Relaxed surfaces of Co3IrPd4 (P4mm)

Miller indices refer to the conventional cell with roughly a = 3.8 Å, c = 7.4 Å. A slab's termination, or an adsorbate's site, needn't be the most stable one. Unless it was free, the lattice is the bulk crystal's, which may come from another functional.

A (001) slab (6 Co, 2 Ir and 8 Pd atoms, net moment 17 μB), relaxed in r2SCAN with the first 8 atoms held:
16
Lattice="3.7912 0 0 0 3.7912 0 0 0 27.2646" pbc="T T F"
Pd 0 0 5.897
Pd 1.896 1.896 5.923
Co 1.896 0 7.704
Co 0 1.896 7.704
Ir 0 0 9.38
Co 1.896 1.896 9.391
Pd 1.896 0 11.339
Pd 0 1.896 11.339
Pd 0 0 13.432
Pd 1.896 1.896 13.428
Co 1.896 0 15.247
Co 0 1.896 15.247
Ir 0 0 16.91
Co 1.896 1.896 16.931
Pd 1.896 0 18.839
Pd 0 1.896 18.839

A (001) slab with O added as an adsorbate (24 Co, 8 Ir, 1 O and 32 Pd atoms, net moment 67.9 μB), relaxed in r2SCAN with the first 32 atoms held:
65
Lattice="7.5823 0 0 0 7.5823 0 0 0 27.2646" pbc="T T F"
Pd 1.896 0 5.926
Pd 5.687 0 5.926
Pd 0 1.896 5.926
Pd 3.791 1.896 5.926
Pd 1.896 3.791 5.926
Pd 5.687 3.791 5.926
Pd 0 5.687 5.926
Pd 3.791 5.687 5.926
Co 1.896 1.896 7.834
Co 5.687 1.896 7.834
Co 1.896 5.687 7.834
Co 5.687 5.687 7.834
Ir 0 0 7.856
Ir 3.791 0 7.856
Ir 0 3.791 7.856
Ir 3.791 3.791 7.856
Co 1.896 0 9.521
Co 5.687 0 9.521
Co 0 1.896 9.521
Co 3.791 1.896 9.521
Co 1.896 3.791 9.521
Co 5.687 3.791 9.521
Co 0 5.687 9.521
Co 3.791 5.687 9.521
Pd 0 0 11.336
Pd 3.791 0 11.336
Pd 1.896 1.896 11.339
Pd 5.687 1.896 11.339
Pd 0 3.791 11.336
Pd 3.791 3.791 11.336
Pd 1.896 5.687 11.339
Pd 5.687 5.687 11.339
Pd 0 1.896 13.449
Pd 3.791 1.896 13.407
Pd 1.898 3.792 13.429
Pd 5.684 3.792 13.429
Pd 0 5.687 13.401
Pd 1.898 7.581 13.429
Pd 5.684 7.581 13.429
Pd 3.791 5.687 13.459
Ir 3.791 0.054 15.394
Co 1.901 1.896 15.37
Co 5.681 1.896 15.37
Ir 3.791 3.737 15.394
Ir 0 3.842 15.38
Co 1.886 5.687 15.371
Co 5.697 5.687 15.371
Ir 0 7.531 15.38
Co 0 1.896 16.924
Co 3.791 5.687 16.96
Co 1.89 0.013 17.071
Co 5.692 0.013 17.071
Co 3.791 1.896 17.116
Co 1.89 3.778 17.071
Co 5.692 3.778 17.071
Co 0 5.687 17.1
Pd 3.791 3.809 18.835
Pd 1.895 5.687 18.806
Pd 5.688 5.687 18.806
Pd 3.791 7.565 18.835
Pd 0 0.002 18.91
Pd 1.908 1.896 18.899
Pd 5.674 1.896 18.899
Pd 0 3.789 18.91
O 0 1.896 19.875

A (001) slab with O added as an adsorbate (24 Co, 8 Ir, 1 O and 32 Pd atoms, net moment 66.8 μB), relaxed in r2SCAN with the first 32 atoms held:
65
Lattice="7.5823 0 0 0 7.5823 0 0 0 27.2646" pbc="T T F"
Pd 0 0 5.897
Pd 3.791 0 5.897
Pd 1.896 1.896 5.923
Pd 5.687 1.896 5.923
Pd 0 3.791 5.897
Pd 3.791 3.791 5.897
Pd 1.896 5.687 5.923
Pd 5.687 5.687 5.923
Co 1.896 0 7.704
Co 5.687 0 7.704
Co 0 1.896 7.704
Co 3.791 1.896 7.704
Co 1.896 3.791 7.704
Co 5.687 3.791 7.704
Co 0 5.687 7.704
Co 3.791 5.687 7.704
Ir 0 0 9.38
Ir 3.791 0 9.38
Co 1.896 1.896 9.391
Co 5.687 1.896 9.391
Ir 0 3.791 9.38
Ir 3.791 3.791 9.38
Co 1.896 5.687 9.391
Co 5.687 5.687 9.391
Pd 1.896 0 11.339
Pd 5.687 0 11.339
Pd 0 1.896 11.339
Pd 3.791 1.896 11.339
Pd 1.896 3.791 11.339
Pd 5.687 3.791 11.339
Pd 0 5.687 11.339
Pd 3.791 5.687 11.339
Pd 1.896 1.896 13.345
Pd 5.687 5.687 13.345
Pd 3.793 0.002 13.437
Pd 7.58 0.002 13.437
Pd 3.793 3.789 13.437
Pd 7.58 3.789 13.437
Pd 5.687 1.896 13.51
Pd 1.896 5.687 13.54
Co 1.896 0.162 15.239
Co 1.896 3.629 15.239
Co 3.954 5.687 15.239
Co 7.42 5.687 15.239
Co 0.113 1.896 15.26
Co 3.678 1.896 15.26
Co 5.687 3.905 15.26
Co 5.687 7.469 15.26
Co 1.896 5.687 16.563
Co 5.687 1.896 16.703
Ir 0.02 3.812 16.903
Ir 3.771 3.812 16.903
Ir 0.02 7.562 16.903
Ir 3.771 7.562 16.903
Co 1.896 1.896 16.985
Co 5.687 5.687 16.985
Pd 5.687 0.01 18.781
Pd 3.801 1.896 18.781
Pd 7.573 1.896 18.781
Pd 5.687 3.782 18.781
Pd 1.896 0.008 18.893
Pd 1.896 3.784 18.893
Pd 3.799 5.687 18.893
Pd 7.575 5.687 18.893
O 1.896 5.687 19.827

A (001) slab with O added as an adsorbate (24 Co, 8 Ir, 1 O and 32 Pd atoms, net moment 67.6 μB), relaxed in r2SCAN with the first 32 atoms held:
65
Lattice="7.5823 0 0 0 7.5823 0 0 0 27.2646" pbc="T T F"
Pd 0 0 5.897
Pd 3.791 0 5.897
Pd 1.896 1.896 5.923
Pd 5.687 1.896 5.923
Pd 0 3.791 5.897
Pd 3.791 3.791 5.897
Pd 1.896 5.687 5.923
Pd 5.687 5.687 5.923
Co 1.896 0 7.704
Co 5.687 0 7.704
Co 0 1.896 7.704
Co 3.791 1.896 7.704
Co 1.896 3.791 7.704
Co 5.687 3.791 7.704
Co 0 5.687 7.704
Co 3.791 5.687 7.704
Ir 0 0 9.38
Ir 3.791 0 9.38
Co 1.896 1.896 9.391
Co 5.687 1.896 9.391
Ir 0 3.791 9.38
Ir 3.791 3.791 9.38
Co 1.896 5.687 9.391
Co 5.687 5.687 9.391
Pd 1.896 0 11.339
Pd 5.687 0 11.339
Pd 0 1.896 11.339
Pd 3.791 1.896 11.339
Pd 1.896 3.791 11.339
Pd 5.687 3.791 11.339
Pd 0 5.687 11.339
Pd 3.791 5.687 11.339
Pd 3.791 0 13.39
Pd 1.901 1.901 13.43
Pd 5.682 1.901 13.43
Pd 0 3.791 13.39
Pd 1.901 5.682 13.43
Pd 5.682 5.682 13.43
Pd 0 0 13.463
Pd 3.791 3.791 13.492
Co 1.958 0 15.222
Co 5.625 0 15.222
Co 0 1.958 15.222
Co 0 5.625 15.222
Co 3.791 1.812 15.262
Co 1.812 3.791 15.262
Co 5.77 3.791 15.262
Co 3.791 5.77 15.262
Ir 0 0 16.759
Ir 3.791 3.791 16.793
Ir 3.791 0 16.945
Co 1.912 1.912 16.947
Co 5.671 1.912 16.947
Ir 0 3.791 16.945
Co 1.912 5.671 16.947
Co 5.671 5.671 16.947
Pd 1.886 0 18.842
Pd 5.696 0 18.842
Pd 0 1.886 18.842
Pd 3.791 1.91 18.809
Pd 1.91 3.791 18.809
Pd 5.672 3.791 18.809
Pd 0 5.696 18.842
Pd 3.791 5.672 18.809
O 0 0 19.87

A (001) slab (24 Co, 8 Ir and 32 Pd atoms, net moment 67.4 μB), relaxed in r2SCAN with the first 32 atoms held:
64
Lattice="7.5823 0 0 0 7.5823 0 0 0 27.2646" pbc="T T F"
Pd 0 0 5.897
Pd 3.791 0 5.897
Pd 1.896 1.896 5.923
Pd 5.687 1.896 5.923
Pd 0 3.791 5.897
Pd 3.791 3.791 5.897
Pd 1.896 5.687 5.923
Pd 5.687 5.687 5.923
Co 1.896 0 7.704
Co 5.687 0 7.704
Co 0 1.896 7.704
Co 3.791 1.896 7.704
Co 1.896 3.791 7.704
Co 5.687 3.791 7.704
Co 0 5.687 7.704
Co 3.791 5.687 7.704
Ir 0 0 9.38
Ir 3.791 0 9.38
Co 1.896 1.896 9.391
Co 5.687 1.896 9.391
Ir 0 3.791 9.38
Ir 3.791 3.791 9.38
Co 1.896 5.687 9.391
Co 5.687 5.687 9.391
Pd 1.896 0 11.339
Pd 5.687 0 11.339
Pd 0 1.896 11.339
Pd 3.791 1.896 11.339
Pd 1.896 3.791 11.339
Pd 5.687 3.791 11.339
Pd 0 5.687 11.339
Pd 3.791 5.687 11.339
Pd 0 0 13.435
Pd 3.791 0 13.435
Pd 1.896 1.896 13.356
Pd 0 3.791 13.435
Pd 3.791 3.791 13.435
Pd 5.687 5.687 13.356
Pd 5.687 1.896 13.513
Pd 1.896 5.687 13.516
Co 1.896 0.121 15.246
Co 0.115 1.896 15.245
Co 3.676 1.896 15.245
Co 1.896 3.67 15.246
Co 5.687 3.906 15.245
Co 3.912 5.687 15.246
Co 7.462 5.687 15.246
Co 5.687 7.467 15.245
Co 5.687 1.896 16.701
Co 1.896 5.687 16.69
Ir 0.001 -0.001 16.895
Ir 3.791 -0.001 16.895
Ir 0.001 3.792 16.895
Ir 3.791 3.792 16.895
Co 1.896 1.896 16.958
Co 5.687 5.687 16.958
Pd 5.687 0.008 18.812
Pd 3.799 1.896 18.812
Pd 7.574 1.896 18.812
Pd 1.896 3.8 18.81
Pd 5.687 3.783 18.812
Pd 0.008 5.687 18.81
Pd 3.783 5.687 18.81
Pd 1.896 7.574 18.81
